Relaxed structures: MoSe2 on WSTe

In the stack, the two sheets are strained by up to about 3% to share a cell.

The stack (Mo7S7Se14Te7W7), relaxed in r2SCAN+rVV10:
42
Lattice="8.8074 0 0 -4.4037 7.6274 0 0 0 24.4309" pbc="T T F"
S 3.775 0.726 6.992
S 0.629 1.817 6.991
S 6.291 2.906 6.992
S 3.145 3.995 6.992
S 0 5.085 6.993
S -3.145 6.174 6.991
S 2.515 7.264 6.991
W -0.001 0 8.472
W 5.662 1.09 8.477
W 2.516 2.179 8.476
W -0.629 3.269 8.476
W 5.033 4.358 8.476
W 1.887 5.448 8.476
W -1.258 6.538 8.476
Te 3.773 0.729 10.382
Te 0.626 1.817 10.379
Te 6.292 2.906 10.383
Te 3.147 3.994 10.382
Te 0.001 5.086 10.383
Te -3.144 6.176 10.375
Te 2.516 7.26 10.379
Se 7.23 0.537 14.12
Se 1.572 1.623 14.12
Se 4.713 2.712 14.117
Se -0.949 3.8 14.116
Se 2.196 4.894 14.117
Se 5.341 5.98 14.125
Se -0.319 7.07 14.117
Mo 0.31 0.171 15.772
Mo 3.456 1.259 15.772
Mo 6.601 2.35 15.772
Mo 0.939 3.439 15.77
Mo 4.083 4.528 15.772
Mo -1.577 5.617 15.771
Mo 1.568 6.708 15.771
Se 7.231 0.534 17.425
Se 1.568 1.623 17.424
Se 4.714 2.713 17.424
Se -0.948 3.802 17.425
Se 2.197 4.892 17.424
Se 5.343 5.981 17.425
Se -0.319 7.071 17.424
